Relaxed surfaces of GeMg3S4 (Cmmm)

Miller indices refer to the conventional cell with roughly a = 7.4 Å, b = 10.5 Å, c = 3.7 Å. A slab's termination, or an adsorbate's site, needn't be the most stable one. Unless it was free, the lattice is the bulk crystal's, which may come from another functional.

A (010) slab (3 Ge, 9 Mg and 12 S atoms), relaxed in r2SCAN+rVV10 with the first 8 atoms held:
24
Lattice="3.7191 0 0 0 7.438 0 0 0 27.5033" pbc="T T F"
S 0 3.719 12.417
S 0 0 12.498
Mg 1.86 1.859 12.457
Mg 1.86 5.578 12.457
Mg 0 0 15.086
S 1.86 1.8 15.086
Ge 0 3.719 15.086
S 1.86 5.638 15.086
S 0 0 7.079
S 0 3.719 7.138
Mg 1.86 1.879 7.332
Mg 1.86 5.559 7.332
Ge 0 0 9.753
S 1.86 1.922 9.838
Mg 0 3.719 9.778
S 1.86 5.516 9.838
S 0 3.719 17.64
Mg 1.86 1.883 17.749
Mg 1.86 5.555 17.749
S 0 0 17.811
Mg 0 3.719 20.155
Ge 0 0 20.321
S 1.86 1.965 20.275
S 1.86 5.473 20.275

A (201) slab (4 Ge, 12 Mg and 16 S atoms), relaxed in r2SCAN+rVV10:
32
Lattice="7.4365 0 0 0.0032 7.4365 0 0 0 22.293" pbc="T T F"
S 3.76 3.758 7.117
S 7.363 7.36 7.113
Ge 1.908 1.907 7.197
S 7.386 3.763 7.209
S 3.767 7.384 7.209
Mg 5.577 1.866 7.364
Mg 1.868 5.576 7.364
Mg 5.568 5.566 7.351
S 1.917 1.917 9.676
Mg 3.733 3.731 9.683
Ge 7.385 7.382 9.665
Mg 7.425 3.722 9.776
S 5.548 5.546 9.843
Mg 3.725 7.424 9.776
S 5.531 1.905 9.885
S 1.907 5.53 9.885
S 0.031 0.031 12.45
S 3.673 0.048 12.408
S 0.049 3.673 12.408
Mg 5.591 1.856 12.517
Mg 1.858 5.59 12.517
Mg 1.847 1.846 12.61
S 3.662 3.661 12.617
Ge 5.634 5.632 12.628
Mg 0.011 0.011 14.942
Mg 3.711 0.001 14.929
Mg 0.003 3.711 14.929
S 5.63 1.814 15.084
Ge 3.672 3.67 15.096
S 1.816 5.629 15.084
S 1.82 1.819 15.176
S 5.656 5.654 15.18
